Relaxed surfaces of Sc4Si3Y3TeNa (P4/nmm)

Miller indices refer to the conventional cell with roughly a = 4.3 Å, c = 31.2 Å. A slab's termination, or an adsorbate's site, needn't be the most stable one. Unless it was free, the lattice is the bulk crystal's, which may come from another functional.

A (001) slab (2 Na, 8 Sc, 6 Si, 2 Te and 6 Y atoms, net moment 6.4 μB), relaxed in r2SCAN:
24
Lattice="4.265 0 0 0 4.265 0 0 0 44.2146" pbc="T T F"
Na 3.199 3.199 7.726
Te 1.066 1.066 8.495
Sc 3.199 1.066 10.671
Sc 1.066 3.199 10.671
Si 3.199 3.199 12.475
Y 1.066 1.066 13.305
Y 3.199 3.199 15.529
Si 1.066 1.066 16.32
Sc 3.199 1.066 18.262
Sc 1.066 3.199 18.262
Si 1.066 1.066 20.204
Y 3.199 3.199 20.993
Y 1.066 1.066 23.222
Si 3.199 3.199 24.011
Sc 3.199 1.066 25.953
Sc 1.066 3.199 25.953
Si 3.199 3.199 27.895
Y 1.066 1.066 28.686
Y 3.199 3.199 30.91
Si 1.066 1.066 31.74
Sc 3.199 1.066 33.544
Sc 1.066 3.199 33.544
Te 3.199 3.199 35.719
Na 1.066 1.066 36.489

A (113) slab (8 Na, 32 Sc, 24 Si, 8 Te and 24 Y atoms, net moment 27.4 μB), relaxed in r2SCAN with the first 38 atoms held:
96
Lattice="6.0317 0 0 3.0158 32.5659 0 0 0 27.1951" pbc="T T F"
Na 3.016 11.793 11.444
Sc 4.524 17.394 11.494
Sc 7.54 17.394 11.494
Si 6.032 23.234 11.614
Si 3.016 2.629 11.933
Sc 1.508 8.468 12.052
Sc 4.524 8.468 12.052
Na 6.032 14.069 12.103
Y 6.032 3.387 12.153
Te 3.016 14.899 12.342
Si 6.032 26.967 12.693
Sc 1.508 0.342 12.842
Sc 4.524 0.342 12.842
Y 3.016 5.524 12.771
Y 3.016 27.726 12.913
Si 6.032 6.317 13
Si 6.032 18.709 13.444
Y 6.032 29.865 13.531
Sc 4.524 24.683 13.602
Sc 7.54 24.683 13.602
Y 3.016 19.501 13.673
Si 3.016 30.624 13.751
Te 3.016 10.126 14.102
Na 6.032 10.956 14.341
Y 6.032 21.638 14.291
Sc 4.524 16.557 14.392
Sc 7.54 16.557 14.392
Si 3.016 22.396 14.511
Si 6.032 1.791 14.83
Sc 1.508 7.631 14.95
Sc 4.524 7.631 14.95
Y 3.016 2.549 15.05
Na 3.016 13.232 15
Te 6.032 14.061 15.24
Si 3.016 26.129 15.59
Y 6.032 4.686 15.668
Sc 4.524 32.07 15.739
Sc 7.54 32.07 15.739
Si 6.045 20.523 7.784
Y 3.027 21.149 8.039
Sc 2.442 26.282 7.986
Te 3.018 11.68 8.085
Na 6.034 12.638 8.239
Sc 7.533 18.348 8.525
Sc 4.549 18.353 8.527
Y 6.056 23.307 8.69
Si 3.023 23.9 8.848
Na 3.019 14.88 9.046
Si 6.034 3.448 9.168
Sc 1.548 9.352 9.158
Sc 4.486 9.351 9.158
Te 6.035 15.81 9.223
Y 3.017 4.166 9.441
Sc 1.487 1.218 9.926
Sc 4.549 1.218 9.927
Si 3.025 27.885 9.947
Y 6.033 6.291 10.003
Si 3.017 7.111 10.067
Y 6.057 28.485 10.171
Si 3.022 19.545 10.537
Sc 4.516 25.556 10.606
Sc 7.555 25.513 10.726
Y 6.041 20.342 10.83
Y 3.02 30.693 10.778
Si 6.035 31.458 10.831
Te 6.032 10.972 11.142
Y 3.029 22.453 11.471
Y 6.045 26.915 15.723
Si 3.016 5.477 15.933
Si 3.021 17.876 16.392
Y 6.037 18.701 16.422
Y 3.025 29.059 16.369
Sc 4.539 23.866 16.485
Sc 7.534 23.821 16.622
Si 6.038 29.817 16.623
Y 3.043 20.892 17.036
Te 6.032 9.225 17.222
Sc 1.501 15.668 17.296
Sc 4.537 15.667 17.298
Si 6.039 21.498 17.265
Na 3.017 10.159 17.407
Si 3.018 0.941 17.732
Y 6.033 1.747 17.808
Sc 1.495 6.684 17.937
Sc 4.537 6.684 17.937
Na 6.033 12.44 18.187
Te 3.017 13.377 18.344
Y 3.017 3.838 18.43
Si 6.035 25.494 18.36
Y 3.038 26.119 18.513
Sc 4.505 31.201 18.648
Sc 7.572 31.197 18.644
Si 6.032 4.539 18.713
Y 6.033 28.285 19.109
Sc 5.424 23.103 19.215
Si 3.025 28.943 19.363

A (101) slab (6 Na, 24 Sc, 18 Si, 6 Te and 18 Y atoms, net moment 20.9 μB), relaxed in r2SCAN:
72
Lattice="4.265 0 0 0 31.5732 0 0 0 28.9534" pbc="T T F"
Sc 3.199 20.045 7.635
Si 1.066 21.468 8.19
Y 1.066 24.353 8.391
Sc 3.199 27.131 8.552
Na 3.199 14.246 9.013
Y 1.066 29.897 9.142
Te 3.199 17.336 9.171
Sc 3.199 3.097 9.693
Si 1.066 1.165 9.809
Sc 1.066 19.295 9.786
Si 1.066 4.906 10.342
Y 3.199 21.891 10.31
Si 3.199 24.918 10.368
Y 1.066 7.806 10.456
Sc 3.199 10.529 10.481
Te 1.066 12.743 10.644
Sc 1.066 26.848 10.693
Si 3.199 28.777 10.903
Na 1.066 16.074 11.371
Y 3.199 0.156 11.616
Sc 3.199 18.906 11.924
Sc 1.066 2.774 11.979
Si 1.066 20.694 12.229
Y 3.199 5.406 12.359
Si 3.199 8.489 12.461
Y 1.066 23.798 12.452
Sc 1.066 10.331 12.678
Sc 3.199 26.522 12.743
Na 3.199 13.319 13.062
Y 1.066 29.21 13.219
Te 3.199 16.489 13.772
Si 1.066 0.578 13.853
Sc 1.066 18.634 14.108
Sc 3.199 2.479 14.171
Si 1.066 4.394 14.391
Y 3.199 21.249 14.385
Y 1.066 7.443 14.569
Si 3.199 24.299 14.562
Sc 3.199 10.059 14.845
Sc 1.066 26.214 14.782
Si 3.199 28.114 15.1
Te 1.066 12.203 15.181
Y 3.199 31.056 15.735
Na 1.066 15.374 15.891
Sc 1.066 2.17 16.21
Sc 3.199 18.362 16.275
Y 3.199 4.895 16.502
Si 1.066 20.204 16.492
Y 1.066 23.287 16.595
Si 3.199 7.999 16.724
Sc 1.066 9.786 17.03
Sc 3.199 25.919 16.974
Y 1.066 28.537 17.337
Na 3.199 12.619 17.582
Si 1.066 31.489 18.051
Sc 3.199 1.845 18.26
Te 3.199 15.95 18.309
Sc 1.066 18.163 18.473
Y 3.199 20.886 18.498
Si 1.066 3.774 18.586
Y 1.066 6.802 18.643
Si 3.199 23.786 18.612
Si 3.199 27.528 19.144
Sc 3.199 9.398 19.167
Sc 1.066 25.596 19.26
Te 1.066 11.357 19.783
Y 3.199 30.368 19.812
Na 1.066 14.446 19.941
Sc 1.066 1.561 20.401
Y 3.199 4.34 20.563
Si 3.199 7.224 20.763
Sc 1.066 8.648 21.318

A (100) slab (6 Na, 24 Sc, 18 Si, 6 Te and 18 Y atoms, net moment 22 μB), relaxed in r2SCAN:
72
Lattice="4.265 0 0 0 31.2838 0 0 0 25.9626" pbc="T T F"
Na 3.199 16.912 7.21
Sc 1.066 11.357 7.429
Te 3.199 13.397 7.358
Sc 1.066 20.308 7.366
Sc 1.066 27.497 7.508
Sc 1.066 3.855 7.644
Y 3.199 24.703 7.711
Y 3.199 30.332 7.733
Y 3.199 8.637 7.859
Si 3.199 21.803 7.877
Si 3.199 1.955 8.023
Si 3.199 5.748 8.04
Na 1.066 14.453 9.476
Te 1.066 17.784 9.474
Si 1.066 25.531 9.595
Si 1.066 29.447 9.619
Si 1.066 9.629 9.707
Sc 3.199 11.492 9.704
Sc 3.199 19.861 9.717
Sc 3.199 27.498 9.664
Y 1.066 1.202 9.945
Sc 3.199 3.86 9.95
Y 1.066 22.498 9.902
Y 1.066 6.518 9.987
Sc 1.066 27.451 11.734
Te 3.199 13.679 11.846
Na 3.199 16.848 11.797
Y 3.199 24.701 11.798
Y 3.199 8.864 11.93
Sc 1.066 11.518 11.869
Sc 1.066 19.767 11.935
Y 3.199 30.194 11.854
Si 3.199 21.582 11.961
Si 3.199 1.928 12.104
Si 3.199 5.794 12.129
Sc 1.066 3.861 12.165
Si 1.066 25.49 13.833
Sc 3.199 27.423 13.798
Si 1.066 29.356 13.859
Si 1.066 9.702 14.002
Sc 3.199 11.517 14.028
Y 1.066 22.42 14.033
Y 1.066 1.09 14.108
Te 1.066 17.605 14.117
Sc 3.199 19.766 14.094
Sc 3.199 3.833 14.229
Y 1.066 6.583 14.164
Na 1.066 14.436 14.166
Y 3.199 24.765 15.976
Sc 1.066 27.424 16.013
Y 3.199 30.081 16.018
Y 3.199 8.786 16.061
Sc 1.066 11.423 16.246
Si 3.199 1.837 16.344
Sc 1.066 3.786 16.299
Sc 1.066 19.792 16.259
Si 3.199 21.655 16.256
Si 3.199 5.753 16.367
Te 3.199 13.5 16.488
Na 3.199 16.83 16.486
Si 1.066 25.536 17.923
Si 1.066 29.329 17.939
Si 1.066 9.481 18.085
Y 1.066 22.647 18.103
Y 1.066 0.952 18.23
Y 1.066 6.581 18.252
Sc 3.199 27.428 18.318
Sc 3.199 3.787 18.455
Sc 3.199 19.927 18.534
Sc 3.199 10.975 18.597
Te 1.066 17.887 18.605
Na 1.066 14.372 18.753

A (113) slab (8 Na, 32 Sc, 24 Si, 8 Te and 24 Y atoms, net moment 29.3 μB), relaxed in r2SCAN with the first 37 atoms held:
96
Lattice="6.0317 0 0 3.0158 32.5659 0 0 0 27.2975" pbc="T T F"
Na 3.016 14.907 11.445
Y 3.016 4.225 11.495
Te 6.032 15.737 11.685
Si 3.016 27.805 12.036
Y 6.032 6.362 12.113
Sc 1.508 1.18 12.184
Sc 4.524 1.18 12.184
Si 3.016 7.154 12.342
Y 6.032 28.564 12.255
Si 3.016 19.546 12.787
Sc 4.524 25.521 12.945
Sc 7.54 25.521 12.945
Y 3.016 30.703 12.874
Y 6.032 20.339 13.016
Si 6.032 31.462 13.094
Te 6.032 10.964 13.444
Y 3.016 22.476 13.634
Na 3.016 11.793 13.684
Sc 4.524 17.394 13.734
Sc 7.54 17.394 13.734
Si 6.032 23.234 13.853
Si 3.016 2.629 14.173
Sc 1.508 8.468 14.292
Sc 4.524 8.468 14.292
Na 6.032 14.069 14.342
Y 6.032 3.387 14.392
Te 3.016 14.899 14.582
Si 6.032 26.967 14.933
Y 3.016 5.524 15.01
Sc 1.508 0.342 15.081
Sc 4.524 0.342 15.081
Si 6.032 6.317 15.24
Y 3.016 27.726 15.152
Si 6.032 18.709 15.684
Sc 4.524 24.683 15.842
Sc 7.54 24.683 15.842
Y 6.032 29.865 15.771
Te 6.032 12.492 7.363
Na 3.016 13.578 7.691
Na 6.032 15.797 8.257
Si 3.016 4.28 8.518
Sc 1.469 10.176 8.466
Sc 4.562 10.176 8.466
Te 3.016 16.626 8.716
Y 6.032 4.994 8.789
Sc 1.533 2.042 9.269
Sc 4.499 2.042 9.269
Y 3.016 7.128 9.334
Si 6.032 28.63 9.28
Si 6.032 7.945 9.4
Y 3.016 29.356 9.55
Si 6.032 20.436 10.024
Sc 4.548 26.396 10.027
Sc 7.515 26.396 10.027
Y 6.032 31.478 10.103
Si 3.016 32.296 10.179
Y 3.016 21.177 10.286
Te 3.016 11.801 10.459
Na 6.032 12.664 10.599
Sc 4.53 18.235 10.72
Sc 7.534 18.235 10.72
Y 6.032 23.268 10.859
Si 3.016 24.089 10.945
Si 6.032 3.443 11.28
Sc 1.505 9.327 11.37
Sc 4.526 9.327 11.37
Y 3.016 19.507 15.87
Si 3.016 30.644 15.979
Y 6.032 21.679 16.491
Te 3.016 10.052 16.556
Sc 4.518 16.548 16.687
Sc 7.546 16.548 16.687
Si 3.016 22.434 16.734
Na 6.032 10.888 16.779
Si 6.032 1.773 17.076
Y 3.016 2.581 17.15
Sc 1.519 7.511 17.272
Sc 4.512 7.511 17.272
Na 3.016 13.262 17.468
Y 6.032 4.673 17.761
Te 6.032 14.093 17.826
Si 3.016 26.146 17.841
Y 6.032 26.962 17.916
Sc 4.548 32.033 18.002
Sc 7.515 32.033 18.002
Si 3.016 5.37 18.051
Y 3.016 29.081 18.468
Si 3.016 17.989 18.561
Y 6.032 18.812 18.687
Si 6.032 29.806 18.747
Sc 4.549 23.846 18.754
Sc 7.514 23.846 18.754
Y 3.016 20.907 19.226
Si 6.032 21.645 19.495
Sc 1.494 15.94 19.682
Sc 4.537 15.94 19.682

A (112) slab (8 Na, 32 Sc, 24 Si, 8 Te and 24 Y atoms, net moment 30.8 μB), relaxed in r2SCAN with the first 39 atoms held:
96
Lattice="6.0317 0 0 0 31.86 0 0 0 28.3268" pbc="T T F"
Sc 1.508 18.922 11.793
Sc 4.524 18.922 11.793
Te 3.016 12.492 12.089
Si 3.016 28.563 12.116
Na 0 13.339 12.252
Y 0 29.34 12.266
Na 3.016 15.666 12.701
Y 3.016 31.526 12.687
Si 0 0.442 12.837
Te 0 16.514 12.864
Sc 1.508 10.083 13.16
Sc 4.524 10.083 13.16
Sc 1.508 26.372 13.229
Sc 4.524 26.372 13.229
Si 0 4.257 13.573
Si 3.016 20.408 13.615
Y 3.016 5.032 13.722
Y 0 21.217 13.771
Y 0 7.217 14.143
Y 3.016 23.402 14.192
Si 3.016 8.027 14.299
Si 0 24.177 14.342
Sc 1.508 2.062 14.685
Sc 4.524 2.062 14.685
Sc 1.508 18.351 14.754
Sc 4.524 18.351 14.754
Te 0 11.921 15.05
Si 0 27.992 15.077
Na 3.016 12.768 15.214
Y 3.016 28.769 15.227
Y 0 30.955 15.649
Na 0 15.095 15.662
Te 3.016 15.943 15.826
Si 3.016 31.731 15.798
Sc 1.508 9.513 16.122
Sc 4.524 9.513 16.122
Sc 1.508 25.801 16.191
Sc 4.524 25.801 16.191
Si 3.016 3.686 16.534
Si 0 5.389 7.846
Y 3.016 6.141 8.034
Y 0 8.237 8.392
Si 3.016 9.008 8.507
Sc 1.484 3.219 8.756
Sc 4.548 3.219 8.756
Te 0 13.018 9.026
Na 3.016 14.057 9.127
Si 0 29.127 9.297
Na 0 16.276 9.524
Y 3.016 29.875 9.499
Y 0 0.18 9.853
Si 3.016 0.996 9.858
Te 3.016 17.22 9.876
Sc 1.515 10.703 10.101
Sc 4.517 10.703 10.101
Sc 1.483 26.972 10.244
Sc 4.548 26.972 10.244
Si 3.016 4.787 10.64
Y 0 5.561 10.833
Si 0 21.02 10.807
Y 3.016 21.791 10.975
Y 3.016 7.792 11.242
Si 0 8.623 11.331
Y 0 23.931 11.361
Si 3.016 24.751 11.366
Sc 1.515 2.61 11.723
Sc 4.517 2.61 11.723
Y 0 4.472 16.547
Si 0 19.822 16.578
Y 3.016 20.645 16.695
Y 3.016 6.63 16.959
Y 0 22.864 17.11
Si 0 7.427 17.215
Si 3.016 23.64 17.283
Sc 1.486 1.463 17.669
Sc 4.546 1.463 17.669
Sc 1.514 17.769 17.769
Sc 4.518 17.769 17.769
Si 3.016 27.439 18.05
Y 0 28.259 18.05
Te 3.016 11.237 18.247
Na 0 12.122 18.344
Y 3.016 30.42 18.413
Si 0 31.171 18.618
Na 3.016 14.563 18.834
Sc 1.518 8.776 19.11
Sc 4.514 8.776 19.11
Te 0 15.414 19.116
Sc 1.483 25.228 19.166
Sc 4.549 25.228 19.166
Si 3.016 19.372 19.51
Y 0 20.2 19.559
Y 3.016 22.342 19.903
Si 0 23.1 20.102
Sc 1.496 17.422 20.8
Sc 4.535 17.422 20.8

A (112) slab (8 Na, 32 Sc, 24 Si, 8 Te and 24 Y atoms, net moment 23.9 μB), relaxed in r2SCAN:
96
Lattice="6.0317 0 0 0 31.86 0 0 0 27.8294" pbc="T T F"
Si 0 21.111 7.663
Y 3.016 21.858 7.852
Y 0 23.967 8.317
Si 3.016 24.619 8.428
Sc 1.494 19.046 8.587
Sc 4.537 19.046 8.587
Sc 1.494 2.728 8.86
Sc 4.538 2.728 8.86
Te 3.016 12.272 8.857
Na 0 13.202 8.864
Si 3.016 28.774 9.288
Na 3.016 15.537 9.382
Te 0 16.535 9.373
Y 0 29.435 9.445
Y 3.016 31.609 9.909
Si 0 0.517 9.958
Sc 1.554 26.473 9.978
Sc 4.478 26.473 9.978
Sc 1.545 10.11 10.256
Sc 4.486 10.11 10.256
Si 3.016 20.392 10.479
Si 0 4.302 10.74
Y 0 21.189 10.724
Y 3.016 5.021 11.019
Y 3.016 23.422 11.119
Si 0 24.231 11.221
Y 0 7.217 11.448
Si 3.016 8.035 11.44
Sc 1.5 18.268 11.545
Sc 4.531 18.268 11.545
Sc 1.494 2.104 11.837
Sc 4.537 2.104 11.837
Si 0 28.01 12.008
Te 0 11.946 12.053
Na 3.016 12.751 12.109
Y 3.016 28.793 12.234
Na 0 15.092 12.472
Te 3.016 15.877 12.639
Y 0 30.984 12.741
Si 3.016 31.772 12.892
Sc 1.5 25.818 13.054
Sc 4.532 25.818 13.054
Sc 1.511 9.594 13.26
Sc 4.521 9.594 13.26
Si 0 19.763 13.418
Y 3.016 20.599 13.577
Si 3.016 3.696 13.681
Y 0 4.469 13.845
Y 0 22.823 13.985
Si 3.016 23.597 14.148
Y 3.016 6.694 14.253
Si 0 7.53 14.411
Sc 1.511 17.698 14.569
Sc 4.521 17.698 14.569
Sc 1.5 1.474 14.776
Sc 4.532 1.474 14.776
Si 3.016 27.38 14.938
Y 0 28.168 15.089
Te 3.016 11.416 15.19
Na 0 12.201 15.358
Y 3.016 30.359 15.595
Na 3.016 14.541 15.721
Te 0 15.346 15.776
Si 0 31.142 15.822
Sc 1.494 25.188 15.993
Sc 4.537 25.188 15.993
Sc 1.5 9.025 16.284
Sc 4.531 9.025 16.284
Si 3.016 19.258 16.389
Y 0 20.075 16.381
Si 0 3.061 16.609
Y 3.016 3.87 16.71
Y 3.016 22.271 16.811
Y 0 6.104 17.105
Si 0 22.991 17.09
Si 3.016 6.9 17.35
Sc 1.545 17.183 17.573
Sc 4.486 17.183 17.573
Sc 1.554 0.82 17.851
Sc 4.478 0.82 17.851
Si 0 26.776 17.872
Y 3.016 27.544 17.921
Na 3.016 11.755 18.447
Y 0 29.718 18.385
Te 0 10.757 18.457
Si 3.016 30.378 18.541
Na 0 14.091 18.966
Te 3.016 15.02 18.972
Sc 1.494 24.564 18.969
Sc 4.538 24.564 18.969
Sc 1.494 8.246 19.242
Sc 4.537 8.246 19.242
Si 3.016 2.673 19.402
Y 0 3.325 19.513
Y 3.016 5.435 19.978
Si 0 6.181 20.167

A (111) slab (8 Na, 32 Sc, 24 Si, 8 Te and 24 Y atoms, net moment 29.1 μB), relaxed in r2SCAN with the first 36 atoms held:
96
Lattice="6.0317 0 0 3.0158 31.4289 0 0 0 27.0864" pbc="T T F"
Si 3.016 4.75 11.39
Y 6.032 5.535 11.466
Y 3.016 7.75 11.679
Si 6.032 8.571 11.758
Sc 4.524 26.445 11.967
Sc 7.54 26.445 11.967
Te 3.016 12.518 12.139
Na 6.032 13.378 12.222
Na 3.016 15.736 12.449
Te 6.032 16.595 12.532
Sc 1.508 2.669 12.704
Sc 4.524 2.669 12.704
Si 3.016 20.543 12.913
Y 6.032 21.364 12.992
Y 3.016 23.579 13.205
Si 6.032 24.364 13.281
Sc 1.508 10.222 13.433
Sc 4.524 10.222 13.433
Si 6.032 28.232 13.654
Y 3.016 29.019 13.73
Y 6.032 31.235 13.943
Si 6.032 0.593 14.019
Sc 4.524 18.603 14.24
Sc 7.54 18.603 14.24
Si 6.032 4.46 14.392
Y 3.016 5.246 14.468
Y 6.032 7.46 14.681
Si 3.016 8.281 14.76
Sc 4.524 26.155 14.969
Sc 7.54 26.155 14.969
Te 6.032 12.229 15.141
Na 3.016 13.088 15.224
Na 6.032 15.447 15.451
Te 3.016 16.306 15.534
Sc 1.508 2.38 15.706
Sc 4.524 2.38 15.706
Si 6.032 28.824 7.843
Y 3.016 29.573 7.941
Y 3.016 0.285 8.164
Si 6.032 0.983 8.208
Sc 4.513 19.378 8.159
Sc 7.55 19.378 8.159
Si 6.032 5.158 8.563
Y 3.016 5.861 8.66
Y 6.032 7.999 8.82
Na 3.016 13.597 8.839
Si 3.016 8.775 8.869
Te 6.032 12.765 9.042
Sc 4.547 26.764 8.957
Sc 7.516 26.764 8.957
Te 3.016 17.001 9.221
Na 6.032 15.999 9.32
Sc 1.458 2.967 9.574
Sc 4.573 2.967 9.574
Si 6.032 20.883 9.937
Y 3.016 21.699 10.131
Sc 1.512 10.547 10.342
Sc 4.52 10.547 10.342
Y 6.032 23.878 10.338
Si 3.016 24.689 10.271
Si 3.016 28.499 10.682
Y 6.032 29.281 10.81
Y 6.032 0.099 11.025
Si 3.016 0.9 11.037
Sc 4.526 18.882 11.181
Sc 7.538 18.882 11.181
Si 6.032 20.228 15.918
Y 3.016 21.06 15.932
Y 6.032 23.31 16.137
Si 3.016 24.099 16.25
Sc 1.506 9.939 16.49
Sc 4.525 9.939 16.49
Y 6.032 28.739 16.599
Si 3.016 27.929 16.672
Y 3.016 30.963 16.807
Si 3.016 0.293 17.02
Y 6.032 4.925 17.34
Sc 4.516 18.278 17.341
Sc 7.548 18.278 17.341
Si 3.016 4.135 17.392
Y 3.016 7.123 17.542
Si 6.032 7.939 17.731
Sc 4.547 25.833 17.981
Sc 7.516 25.833 17.981
Te 3.016 11.821 18.45
Na 6.032 12.822 18.35
Te 6.032 16.062 18.636
Sc 1.52 2.074 18.712
Sc 4.512 2.074 18.712
Na 3.016 15.206 18.812
Si 3.016 20.098 18.78
Y 6.032 20.879 18.818
Y 3.016 22.997 18.972
Si 6.032 23.764 19.094
Sc 1.52 9.445 19.511
Sc 4.512 9.445 19.511

A (110) slab (8 Na, 32 Sc, 24 Si, 8 Te and 24 Y atoms, net moment 25 μB), relaxed in r2SCAN with the first 48 atoms held:
96
Lattice="6.0317 0 0 0 31.2838 0 0 0 25.8554" pbc="T T F"
Y 0 1.113 10.666
Si 3.016 1.904 10.666
Si 3.016 5.789 10.666
Y 0 6.578 10.666
Y 3.016 8.803 10.666
Si 0 9.628 10.666
Te 3.016 13.594 10.666
Na 0 14.457 10.666
Na 3.016 16.827 10.666
Te 0 17.69 10.666
Si 3.016 21.656 10.666
Y 0 22.48 10.666
Y 3.016 24.705 10.666
Si 0 25.494 10.666
Si 0 29.38 10.666
Y 3.016 30.171 10.666
Sc 1.508 3.844 12.174
Sc 4.524 3.844 12.174
Sc 1.508 11.432 12.174
Sc 4.524 11.432 12.174
Sc 1.508 19.852 12.174
Sc 4.524 19.852 12.174
Sc 1.508 27.439 12.174
Sc 4.524 27.439 12.174
Y 3.016 1.113 13.682
Si 0 1.904 13.682
Si 0 5.789 13.682
Y 3.016 6.578 13.682
Y 0 8.803 13.682
Si 3.016 9.628 13.682
Te 0 13.594 13.682
Na 3.016 14.457 13.682
Na 0 16.827 13.682
Te 3.016 17.69 13.682
Si 0 21.656 13.682
Y 3.016 22.48 13.682
Y 0 24.705 13.682
Si 3.016 25.494 13.682
Si 3.016 29.38 13.682
Y 0 30.171 13.682
Sc 1.508 3.844 15.19
Sc 4.524 3.844 15.19
Sc 1.508 11.432 15.19
Sc 4.524 11.432 15.19
Sc 1.508 19.852 15.19
Sc 4.524 19.852 15.19
Sc 1.508 27.439 15.19
Sc 4.524 27.439 15.19
Na 3.016 14.534 7.435
Na 0 16.75 7.435
Te 0 13.517 7.561
Te 3.016 17.767 7.561
Y 3.016 1.123 7.797
Si 0 1.742 7.83
Si 0 5.936 7.823
Y 3.016 6.61 7.827
Y 0 8.775 7.794
Si 3.016 9.539 7.778
Si 0 21.745 7.778
Y 3.016 22.509 7.794
Y 0 24.674 7.827
Si 3.016 25.348 7.823
Si 3.016 29.542 7.83
Y 0 30.161 7.797
Sc 1.461 3.845 9.029
Sc 4.571 3.845 9.029
Sc 1.555 27.438 9.029
Sc 4.477 27.438 9.029
Sc 1.512 11.455 9.064
Sc 4.52 11.455 9.064
Sc 1.504 19.829 9.064
Sc 4.528 19.829 9.064
Y 0 1.122 16.557
Y 0 6.539 16.568
Y 3.016 8.745 16.551
Y 0 22.539 16.551
Y 3.016 24.745 16.568
Y 3.016 30.162 16.557
Si 3.016 1.895 16.696
Si 3.016 5.756 16.698
Si 0 9.578 16.654
Si 3.016 21.706 16.654
Si 0 25.528 16.698
Si 0 29.388 16.696
Na 0 14.398 16.876
Na 3.016 16.886 16.876
Te 3.016 13.513 16.958
Te 0 17.771 16.958
Sc 1.521 3.832 18.209
Sc 4.511 3.832 18.209
Sc 1.495 27.452 18.209
Sc 4.537 27.452 18.209
Sc 1.518 11.257 18.259
Sc 4.513 11.257 18.259
Sc 1.497 20.027 18.259
Sc 4.534 20.027 18.259
